Relaxed structures from a DFT study of these cases:
- an O vacancy near the interface of amorphous HfO2 on amorphous In3GaZn2O8
- an O vacancy with added H near the interface of amorphous HfO2 on amorphous In3GaZn2O8

They can include metastable forms and reference structures, such as a clean host or a free molecule. Learned potentials proposed many of the starting structures, and made any amorphous part.

A periodic cell (Ga10HHf40In30O159Zn20, charge +3), relaxed in r2SCAN:
260
Lattice="11 0 0 0 11 0 0 0 26.6804" pbc="T T T"
O 4.382 5.738 0.34
In 1.743 9.249 0.261
O 5.06 0.027 0.533
Ga 0.876 4.077 0.756
O 3.496 8.268 0.756
In 9.668 1.831 0.952
O 10.563 5.403 0.951
Zn 5.061 1.892 1.067
O 0.448 7.793 1.175
Zn 6.942 7.41 1.4
O 7.024 5.319 1.451
O 7.434 9.643 1.48
O 8.889 7.347 1.609
In 9.63 9.397 1.811
In 1.93 0.965 1.943
O 0.614 2.615 1.942
O 0.723 10.232 1.922
O 1.98 5.042 2.021
In 4.88 9.525 1.97
In 3.684 6.511 2.106
Zn 7.227 0.438 2.187
In 8.912 5.282 2.345
O 3.587 2.194 2.436
Zn 5.91 4.115 2.411
Ga 0.775 6.449 2.437
O 9.249 0.417 2.496
O 6.43 2.28 2.495
O 9.174 3.223 2.78
O 5.417 7.622 2.77
O 3.15 10.442 2.981
Zn 3.031 3.814 3.34
O 2.172 7.309 3.385
O 4.628 5.031 3.505
O 5.814 10.735 3.545
O 10.555 5.911 3.709
In 1.557 9.241 3.676
Zn 4.279 0.9 3.831
Zn 7.778 2.404 3.911
O 10.293 9.101 3.939
In 0.003 3.456 3.997
O 0.685 1.365 4.326
O 7.952 5.657 4.269
In 9.989 0.152 4.526
In 5.9 6.555 4.567
In 9.307 7.386 4.732
O 1.884 3.993 4.886
O 8.05 0.702 4.962
O 7.331 8.104 4.962
In 6.657 9.966 5.312
O 3.574 1.552 5.484
O 7.053 3.101 5.612
O 9.813 3.704 5.686
O 1.8 9.271 5.754
Ga 8.093 4.655 5.872
O 4.05 6.975 6.026
In 1.554 1.32 6.231
In 2.611 5.341 6.275
O 6.284 5.443 6.322
O 4.725 9.843 6.348
Zn 5.364 3.596 6.538
Ga 3.329 8.613 6.537
O 10.693 0.075 6.58
O 9.867 7.895 6.698
Ga 4.3 0.576 6.877
In 7.64 1.486 6.92
Zn 0.279 9.182 6.995
O 7.38 10.458 7.231
O 5.585 1.753 7.474
O 3.969 4.408 7.545
O 8.778 5.316 7.49
O 1.029 5.634 7.571
Zn 5.454 6.614 7.612
In 10.561 4.084 7.689
O 2.739 0.415 7.832
Ga 8.76 7.098 7.906
O 0.834 2.36 7.958
O 9.07 2.385 8.097
O 7.048 7.667 8.295
O 2.781 8.207 8.279
In 10.319 0.635 8.582
O 0.471 9.732 8.939
Zn 1.653 6.729 9.023
In 6.915 9.668 9.065
Zn 2.094 2.072 9.397
In 2.697 9.956 9.416
Zn 5.411 1.339 9.474
O 4.996 6.624 9.516
In 4.454 4.497 9.631
O 4.899 10.432 9.65
O 9.211 7.294 9.745
O 7.264 1.289 9.771
In 8.092 3.304 9.755
O 8.925 10.084 9.764
O 3.981 2.494 9.856
O 10.024 4.391 9.867
O 6.592 4.644 9.917
Ga 10.342 8.883 10.192
O 2.71 5.646 10.302
In 6.927 6.743 10.469
O 10.37 1.204 10.561
O 2.259 0.497 10.712
O 0.566 7.368 10.653
Ga 10.142 6.007 10.843
O 6.475 8.807 11.004
O 1.645 2.941 11.217
In 3.903 7.149 11.203
In 8.462 0.583 11.324
O 3.229 9.055 11.45
Ga 5.102 10.001 11.56
In 10.622 3.011 11.687
O 8.528 2.797 11.791
Zn 0.727 0.332 11.857
In 3.577 1.869 11.913
O 8.405 6.015 11.932
O 10.776 9.558 11.992
O 4.096 3.991 12.096
In 2.105 4.75 12.121
O 5.417 0.799 12.209
O 10.968 5.108 12.268
O 5.539 6.6 12.43
H 8.342 6.676 12.688
In 1.356 8.233 12.655
Zn 8.121 4.224 13.013
O 2.682 6.583 13.115
O 8.045 10.669 13.093
O 10.837 1.427 13.233
Ga 5.055 5.004 13.256
O 2.611 0.93 13.543
O 5.15 9.685 13.491
O 10.741 7.376 13.735
O 6.463 4.03 13.831
In 9.485 9.127 13.793
Zn 6.044 7.955 13.856
O 1.351 3.911 13.994
O 7.954 7.708 14.008
Hf 6.27 0.338 14.22
Zn 3.371 10.264 14.333
Hf 0.022 5.53 14.425
O 9.376 4.333 14.463
O 2.228 8.693 14.584
Hf 1.3 2.092 14.651
Zn 9.725 0.77 14.84
O 4.316 5.221 14.953
O 5.214 1.893 15.101
O 10.8 10.098 15.171
Hf 3.174 6.96 15.294
O 7.936 0.383 15.478
O 4.975 7.868 15.546
Zn 8.281 6.69 15.615
O 10.618 2.215 15.793
Hf 5.825 3.857 15.802
O 1.518 5.887 15.828
O 5.509 10.579 15.977
O 2.523 2.453 16.204
O 10.004 5.906 16.233
O 2.753 10.846 16.151
O 7.528 2.798 16.395
O 6.92 5.449 16.368
Hf 9.344 3.765 16.491
Hf 1.216 9.569 16.64
Hf 4.231 1.14 16.801
O 7.639 7.929 17.023
Hf 5.779 8.868 17.148
O 2.426 7.882 17.189
Hf 7.795 0.959 17.396
O 4.652 3.378 17.361
O 10.721 8.198 17.443
O 0.178 4.103 17.596
Hf 0.641 6.369 17.683
O 9.442 10.684 17.713
Hf 2.061 3.313 17.931
O 5.908 1.218 18.228
O 9.29 2.111 18.226
O 8.655 4.649 18.192
Hf 7.074 5.978 18.35
O 5.255 7.345 18.364
Hf 8.989 8.794 18.381
O 4.433 9.884 18.437
O 7.158 9.999 18.445
O 1.206 10.604 18.409
O 3.352 1.813 18.635
O 2.207 5.181 18.716
O 0.92 2.112 19.126
Hf 10.498 0.546 19.236
O 6 4.761 19.346
Hf 5.239 2.943 19.426
Hf 3.603 8.141 19.384
Hf 10.08 3.682 19.473
O 10.688 5.847 19.517
O 8.312 7.164 19.498
O 1.506 7.695 19.716
O 9.99 9.453 20.029
Hf 5.875 10.658 19.998
Hf 2.492 0.647 20.081
O 6.858 2.362 20.433
O 4.518 1.014 20.691
O 9.835 1.944 20.711
O 8.722 4.494 20.74
Hf 1.551 5.772 20.662
O 3.639 6.555 20.659
O 2.705 9.692 20.723
O 5.05 8.999 20.848
O 0.634 0.161 20.998
O 0.523 3.975 21.04
O 4.319 3.656 21.132
Hf 9.3 6.345 21.161
Hf 0.701 9.05 21.195
O 7.315 10.597 21.333
O 2.312 1.893 21.705
Hf 7.484 3.421 21.95
O 0.126 6.969 21.877
Hf 0.332 2.122 22.089
O 8.033 7.616 22.09
Hf 4.435 5.469 22.214
O 6.45 5.168 22.388
Hf 4.161 2.123 22.647
O 2.287 5.623 22.551
Hf 3.91 9.11 22.591
Hf 8.223 9.528 22.657
O 1.975 8.55 22.825
O 10.237 9.388 22.807
O 4.225 0.005 23.104
O 8.916 5.405 23.095
O 6.205 2.318 23.228
O 8.894 2.619 23.267
O 4.824 7.358 23.265
O 4.063 4.032 23.622
O 0.622 0.662 23.725
O 0.45 3.238 23.813
Hf 7.297 6.578 23.808
Hf 1.378 6.849 23.842
O 7.309 8.643 24.269
O 8.631 10.923 24.259
Hf 9.747 4.203 24.54
O 3.231 1.812 24.552
Hf 7.535 1.71 24.688
Hf 10.525 10.241 24.695
O 6.152 0.183 24.942
O 10.967 5.893 24.933
O 3.75 9.182 24.861
O 5.786 5.791 24.999
O 2.834 6.29 25.068
Hf 4.148 0.103 25.259
Hf 1.196 1.894 25.265
O 0.605 8.488 25.258
O 8.078 3.506 25.504
O 8.435 6.27 25.521
Hf 3.894 4.311 25.593
Hf 4.516 7.375 25.591
Hf 7.32 9.88 26.067
O 10.869 0.57 26.204
O 10.637 3.136 26.212
O 9.324 9.148 26.238
O 5.339 3.154 26.346
O 2.213 3.492 26.3
Zn 6.808 4.705 26.312
Hf 10.073 7.107 26.374
O 2.406 0.303 26.516
O 6.059 8.3 26.556
O 7.951 0.957 26.665

A periodic cell (Ga10HHf40In30O159Zn20, net moment 1 μB), relaxed in r2SCAN:
260
Lattice="11 0 0 0 11 0 0 0 26.6804" pbc="T T T"
O 4.338 5.73 0.326
In 1.725 9.251 0.271
O 5.066 0 0.502
Ga 0.836 4.08 0.745
O 3.475 8.25 0.72
In 9.62 1.834 0.945
O 10.506 5.389 0.91
Zn 5.058 1.868 1.076
O 0.406 7.776 1.125
O 6.996 5.289 1.427
Zn 6.901 7.38 1.417
O 7.417 9.649 1.47
O 8.849 7.33 1.56
In 9.613 9.371 1.801
O 0.56 2.608 1.894
O 0.699 10.206 1.905
In 1.865 0.96 2.01
O 1.935 5.033 2.006
In 4.864 9.499 1.955
In 3.662 6.49 2.117
Zn 7.227 0.405 2.289
In 8.875 5.269 2.345
O 3.561 2.173 2.408
Ga 0.734 6.45 2.409
O 9.238 0.396 2.461
O 6.409 2.255 2.508
Zn 5.917 4.104 2.458
O 9.13 3.201 2.762
O 5.394 7.599 2.756
O 3.137 10.415 2.926
Zn 3.022 3.79 3.342
O 2.121 7.33 3.297
O 4.598 5.01 3.478
O 5.795 10.688 3.536
O 10.513 5.904 3.675
In 1.552 9.245 3.703
Zn 4.277 0.872 3.793
O 10.27 9.073 3.906
Zn 7.737 2.445 3.959
In 10.982 3.42 3.973
O 0.711 1.306 4.225
O 7.889 5.617 4.252
In 9.971 0.137 4.487
In 5.784 6.564 4.66
In 9.261 7.368 4.722
O 8.018 0.688 4.919
O 1.849 3.913 4.858
O 7.296 8.071 4.925
In 6.66 9.932 5.316
O 3.544 1.402 5.449
O 7.054 3.103 5.679
O 9.796 3.698 5.658
O 3.862 6.906 5.687
O 1.886 9.288 5.756
Ga 8.085 4.665 5.88
In 1.573 1.28 6.183
In 2.603 5.288 6.241
O 4.766 9.735 6.338
O 6.314 5.498 6.387
O 10.704 0.092 6.491
Ga 3.393 8.474 6.516
O 9.91 7.953 6.629
Ga 4.282 0.453 6.851
In 7.644 1.419 6.913
Zn 5.489 3.592 6.869
Zn 0.336 9.216 6.916
O 7.5 10.349 7.208
O 5.593 1.584 7.433
O 3.81 4.228 7.521
O 8.824 5.353 7.49
O 0.999 5.614 7.518
In 10.586 4.013 7.645
O 2.77 0.381 7.875
O 0.865 2.305 7.919
Ga 9.097 7.099 7.996
O 9.069 2.326 8.069
Zn 6.319 6.073 8.178
O 2.919 8.107 8.275
In 10.361 0.633 8.521
O 6.335 4.087 8.847
O 7.48 7.568 8.803
O 0.593 9.826 8.795
Zn 1.548 6.751 8.98
In 7.056 9.714 9.109
Zn 2.159 1.942 9.339
Zn 5.432 1.3 9.421
O 10.235 7.122 9.502
In 2.763 9.852 9.46
In 4.3 4.439 9.571
O 4.988 10.367 9.631
O 7.304 1.106 9.722
In 8.013 3.288 9.719
O 10.052 4.177 9.78
O 5.22 6.422 9.826
O 9.108 9.956 9.764
O 4.006 2.422 9.912
Ga 10.691 8.92 10.163
O 2.632 5.61 10.253
O 10.446 1.173 10.507
O 2.325 0.441 10.725
Ga 9.819 5.773 10.728
O 1.391 8.001 10.657
In 6.905 7.044 10.992
In 3.702 7.199 11.106
O 1.651 2.935 11.192
O 8.05 5.345 11.204
O 6.687 9.091 11.207
In 8.57 0.532 11.27
H 8.912 7.655 11.514
In 10.616 2.986 11.615
O 3.551 9.158 11.627
Ga 5.168 10.111 11.606
O 8.492 2.701 11.742
Zn 0.794 0.355 11.849
In 3.566 1.892 11.946
O 10.798 9.621 11.998
O 4.049 4.046 12.113
In 2.029 4.753 12.127
O 10.863 5.242 12.157
O 5.45 0.882 12.256
O 5.354 6.757 12.547
In 1.334 8.323 12.78
Zn 8.042 4.201 12.905
In 9.051 8.741 13.002
O 10.794 1.439 13.14
O 8.127 10.696 13.081
O 2.549 6.57 13.186
Ga 4.966 5.092 13.275
O 2.575 0.958 13.557
O 5.213 9.842 13.689
O 6.395 4.104 13.807
O 10.657 7.486 13.799
O 1.166 3.889 13.943
Zn 5.846 8.025 14.01
O 7.696 7.696 14.101
Hf 6.347 0.424 14.246
Zn 3.37 10.344 14.335
O 9.204 4.563 14.402
Hf 10.959 5.585 14.372
Zn 9.743 0.647 14.666
Hf 1.144 1.986 14.705
O 2.219 8.753 14.664
O 4.292 5.291 15.004
O 5.185 1.929 15.097
O 8.047 0.445 15.426
Hf 3.118 6.987 15.358
O 0.458 10.913 15.375
Zn 8.28 6.724 15.591
O 10.394 2.383 15.657
O 4.873 7.972 15.689
Hf 5.8 3.902 15.786
O 1.465 5.903 15.819
O 2.435 2.365 16.217
O 9.988 5.954 16.239
O 5.817 10.755 16.18
O 3.09 10.713 16.282
O 7.464 2.817 16.39
Hf 9.25 3.851 16.425
O 6.918 5.467 16.384
Hf 1.347 9.727 16.684
Hf 4.319 1.195 16.852
O 7.632 7.95 17.06
Hf 5.802 8.937 17.213
Hf 7.781 0.933 17.346
O 4.617 3.411 17.343
O 2.475 7.822 17.272
O 10.783 8.287 17.378
O 0.136 4.109 17.572
Hf 0.636 6.415 17.656
O 9.473 10.695 17.672
Hf 2.024 3.319 17.905
O 9.235 2.095 18.246
O 8.627 4.664 18.199
O 5.928 1.28 18.313
Hf 9.032 8.817 18.347
Hf 7.073 6.025 18.353
O 5.297 7.395 18.438
O 4.479 9.912 18.524
O 7.215 10.038 18.527
O 1.28 10.672 18.474
O 3.348 1.87 18.671
O 2.178 5.189 18.708
O 0.887 2.146 19.117
Hf 10.48 0.574 19.236
O 5.969 4.813 19.332
Hf 5.226 3 19.446
Hf 10.051 3.69 19.429
Hf 3.6 8.158 19.387
O 10.677 5.877 19.494
O 8.34 7.195 19.495
O 1.488 7.727 19.741
O 10.005 9.492 20.004
Hf 5.894 10.708 20.046
Hf 2.493 0.677 20.099
O 6.822 2.438 20.495
Hf 1.526 5.784 20.641
O 4.51 1.046 20.727
O 9.818 1.953 20.703
O 8.703 4.508 20.715
O 3.622 6.578 20.654
O 2.713 9.715 20.74
O 5.076 9.041 20.909
O 0.628 0.189 21.007
O 0.479 4.001 21.034
O 4.272 3.694 21.132
Hf 9.293 6.348 21.146
Hf 0.698 9.077 21.199
O 7.326 10.661 21.391
O 2.289 1.932 21.716
O 0.102 6.982 21.875
Hf 7.493 3.479 21.989
Hf 0.304 2.148 22.091
O 8.03 7.613 22.091
Hf 4.397 5.496 22.218
O 6.41 5.197 22.378
O 2.256 5.637 22.533
Hf 3.903 9.133 22.602
Hf 4.144 2.153 22.653
Hf 8.209 9.527 22.667
O 1.962 8.562 22.823
O 10.226 9.396 22.797
O 4.184 0.035 23.11
O 8.859 5.363 23.07
O 6.187 2.356 23.239
O 8.906 2.607 23.265
O 4.804 7.363 23.268
O 4.035 4.055 23.619
O 0.6 0.676 23.723
O 0.441 3.256 23.81
Hf 7.259 6.584 23.803
Hf 1.352 6.864 23.832
O 8.62 10.918 24.246
O 7.274 8.646 24.261
Hf 9.726 4.204 24.54
O 3.215 1.843 24.557
Hf 7.523 1.698 24.671
Hf 10.51 10.244 24.697
O 6.132 0.183 24.909
O 10.932 5.904 24.901
O 3.753 9.195 24.852
O 5.758 5.787 24.998
O 2.805 6.298 25.046
O 0.589 8.498 25.24
Hf 4.124 0.119 25.261
Hf 1.173 1.891 25.273
O 8.038 3.509 25.472
O 8.409 6.256 25.482
Hf 3.863 4.302 25.594
Hf 4.487 7.374 25.597
Hf 7.282 9.892 26.077
O 10.841 0.563 26.198
O 10.595 3.122 26.185
O 9.287 9.144 26.208
O 5.298 3.131 26.336
O 2.166 3.513 26.277
Zn 6.759 4.675 26.305
Hf 10.031 7.109 26.353
O 2.381 0.309 26.498
O 6.046 8.282 26.549
O 7.928 0.961 26.626

A periodic cell (Ga10HHf40In30O159Zn20, charge +3), relaxed in r2SCAN:
260
Lattice="11 0 0 0 11 0 0 0 26.6804" pbc="T T T"
O 4.38 5.736 0.338
In 1.745 9.252 0.259
O 5.062 0.025 0.531
Ga 0.876 4.081 0.751
O 3.496 8.268 0.752
O 10.559 5.404 0.94
In 9.663 1.835 0.954
Zn 5.071 1.893 1.068
O 0.448 7.794 1.169
Zn 6.943 7.412 1.403
O 7.021 5.317 1.45
O 7.435 9.646 1.48
O 8.89 7.349 1.611
In 9.633 9.403 1.807
In 1.929 0.967 1.949
O 0.615 2.62 1.937
O 0.726 10.233 1.917
O 1.981 5.043 2.016
In 4.881 9.524 1.971
In 3.688 6.51 2.107
Zn 7.229 0.434 2.204
In 8.913 5.277 2.337
O 3.589 2.196 2.429
Zn 5.921 4.116 2.432
Ga 0.78 6.453 2.432
O 9.249 0.419 2.497
O 6.429 2.278 2.506
O 9.173 3.218 2.773
O 5.417 7.62 2.768
O 3.153 10.442 2.977
Zn 3.036 3.813 3.339
O 2.175 7.311 3.38
O 4.63 5.033 3.51
O 5.818 10.73 3.547
O 10.557 5.905 3.694
In 1.561 9.243 3.678
Zn 4.288 0.902 3.822
Zn 7.787 2.401 3.922
O 10.3 9.105 3.926
In 0.014 3.456 3.985
O 0.691 1.358 4.311
O 7.952 5.652 4.26
In 9.989 0.152 4.527
In 5.9 6.561 4.573
In 9.307 7.386 4.699
O 1.891 3.996 4.883
O 7.335 8.108 4.944
O 8.053 0.7 4.976
In 6.665 9.967 5.32
O 3.572 1.545 5.47
O 7.069 3.099 5.622
O 9.829 3.712 5.668
O 1.808 9.264 5.756
Ga 8.105 4.656 5.868
O 4.066 6.976 6.025
In 1.56 1.31 6.217
In 2.632 5.344 6.27
O 6.298 5.446 6.321
O 4.73 9.838 6.342
Zn 5.378 3.6 6.539
Ga 3.338 8.607 6.539
O 10.703 0.072 6.575
O 9.876 7.893 6.651
Ga 4.301 0.57 6.862
In 7.64 1.482 6.948
Zn 0.277 9.177 6.988
O 7.373 10.455 7.244
O 5.576 1.753 7.457
O 3.986 4.414 7.546
O 8.79 5.309 7.487
O 1.052 5.647 7.563
Zn 5.495 6.612 7.632
In 10.593 4.088 7.66
O 2.744 0.406 7.821
O 0.855 2.358 7.939
Ga 8.771 7.103 7.866
O 9.102 2.388 8.078
O 7.07 7.668 8.284
O 2.8 8.203 8.287
In 10.339 0.65 8.579
O 0.466 9.734 8.938
Zn 1.66 6.729 9.03
In 6.915 9.638 9.072
Zn 2.098 2.079 9.387
In 2.697 9.959 9.406
Zn 5.41 1.349 9.457
O 5.062 6.628 9.541
In 4.488 4.5 9.625
O 9.302 7.326 9.65
O 7.265 1.361 9.72
In 8.144 3.36 9.732
O 4.902 10.439 9.653
O 3.978 2.501 9.85
O 10.117 4.361 9.823
O 8.909 10.109 9.782
O 6.603 4.639 9.911
Ga 10.323 8.889 10.179
O 2.748 5.659 10.3
O 10.382 1.206 10.565
In 6.997 6.726 10.56
O 2.245 0.491 10.701
O 0.582 7.371 10.678
Ga 10.133 5.977 10.786
O 6.459 8.804 11.018
O 1.656 2.932 11.216
In 3.941 7.17 11.178
In 8.432 0.662 11.281
O 3.212 9.048 11.451
Ga 5.102 10.016 11.558
In 10.636 3.005 11.71
O 8.548 2.855 11.779
O 8.541 6.03 11.829
Zn 0.714 0.319 11.854
In 3.568 1.864 11.898
O 10.739 9.542 12.025
O 4.118 3.985 12.103
In 2.137 4.741 12.099
O 5.411 0.814 12.194
O 0.022 5.109 12.268
O 5.53 6.617 12.462
In 1.342 8.228 12.596
Zn 8.154 4.423 12.923
H 9.79 6.983 13.022
O 7.983 10.773 13.046
O 2.606 6.569 13.144
O 10.835 1.411 13.252
Ga 5.086 4.997 13.254
O 2.609 0.889 13.514
O 5.113 9.706 13.49
O 10.509 7.291 13.633
O 6.532 4.073 13.818
In 9.385 9.313 13.823
Zn 6.031 7.98 13.865
O 1.376 3.817 13.985
Hf 6.244 0.357 14.206
O 7.897 7.968 14.233
Zn 3.338 10.22 14.33
O 9.431 4.227 14.432
Hf 0.062 5.37 14.415
O 2.125 8.671 14.556
Hf 1.331 1.999 14.684
Zn 9.696 0.864 14.847
O 4.324 5.227 14.944
O 5.202 1.915 15.073
O 10.784 10.139 15.176
Hf 3.14 6.945 15.271
O 7.937 0.357 15.465
O 4.907 7.898 15.543
Zn 8.304 6.749 15.635
O 10.651 2.216 15.835
Hf 5.848 3.869 15.777
O 1.506 5.838 15.819
O 5.496 10.604 15.985
O 2.703 10.883 16.116
O 2.544 2.493 16.208
O 10.002 5.885 16.184
O 7.527 2.775 16.378
O 6.96 5.443 16.353
Hf 9.322 3.758 16.499
Hf 1.179 9.58 16.645
Hf 4.231 1.168 16.795
O 2.357 7.877 17.145
O 7.595 7.896 17.098
Hf 5.751 8.87 17.142
O 4.702 3.364 17.346
Hf 7.781 0.943 17.39
O 10.675 8.193 17.431
O 0.156 4.113 17.602
Hf 0.618 6.372 17.67
O 9.429 10.681 17.721
Hf 2.033 3.323 17.933
O 5.9 1.217 18.235
O 9.268 2.112 18.226
O 8.648 4.658 18.193
Hf 7.072 5.99 18.346
O 5.215 7.348 18.353
Hf 8.961 8.797 18.405
O 4.411 9.888 18.431
O 7.141 10.006 18.443
O 1.189 10.607 18.411
O 3.341 1.835 18.631
O 2.195 5.189 18.706
O 0.902 2.114 19.123
Hf 10.482 0.55 19.242
O 5.982 4.78 19.343
Hf 5.238 2.958 19.422
Hf 3.6 8.15 19.404
Hf 10.066 3.686 19.479
O 10.681 5.859 19.513
O 8.299 7.159 19.522
O 1.503 7.709 19.716
O 9.977 9.458 20.039
Hf 5.862 10.667 19.997
Hf 2.482 0.659 20.078
O 6.85 2.374 20.436
O 4.506 1.02 20.688
O 9.823 1.95 20.713
O 8.713 4.499 20.741
Hf 1.543 5.781 20.659
O 3.629 6.555 20.66
O 2.697 9.709 20.731
O 5.037 9 20.845
O 0.623 0.17 20.998
O 0.514 3.982 21.035
O 4.313 3.662 21.131
Hf 9.295 6.348 21.172
Hf 0.695 9.059 21.201
O 7.302 10.595 21.328
O 2.302 1.901 21.702
O 0.123 6.977 21.875
Hf 7.477 3.429 21.956
Hf 0.323 2.128 22.094
O 8.032 7.622 22.099
Hf 4.428 5.472 22.215
O 6.444 5.175 22.389
O 2.278 5.626 22.548
Hf 4.155 2.129 22.645
Hf 3.904 9.117 22.599
Hf 8.216 9.536 22.66
O 1.97 8.555 22.827
O 10.231 9.394 22.809
O 4.224 0.012 23.103
O 8.907 5.405 23.097
O 6.198 2.323 23.229
O 8.89 2.624 23.27
O 4.819 7.364 23.264
O 4.056 4.035 23.62
O 0.615 0.668 23.724
O 0.447 3.244 23.812
Hf 7.291 6.585 23.812
Hf 1.375 6.852 23.844
O 7.3 8.651 24.269
O 8.627 10.93 24.258
O 3.226 1.816 24.547
Hf 9.743 4.206 24.543
Hf 7.53 1.716 24.693
Hf 10.52 10.245 24.698
O 6.149 0.188 24.94
O 10.961 5.898 24.929
O 3.749 9.189 24.861
O 5.78 5.793 24.998
O 2.831 6.293 25.067
Hf 4.146 0.11 25.26
Hf 1.193 1.896 25.266
O 0.602 8.492 25.257
O 8.074 3.512 25.506
O 8.431 6.277 25.521
Hf 3.893 4.311 25.593
Hf 4.512 7.378 25.594
Hf 7.313 9.886 26.071
O 10.866 0.571 26.205
O 10.634 3.135 26.21
O 9.319 9.153 26.237
O 5.338 3.146 26.335
O 2.21 3.495 26.295
Zn 6.799 4.706 26.315
Hf 10.07 7.112 26.373
O 2.405 0.309 26.514
O 6.058 8.299 26.557
O 7.948 0.961 26.664
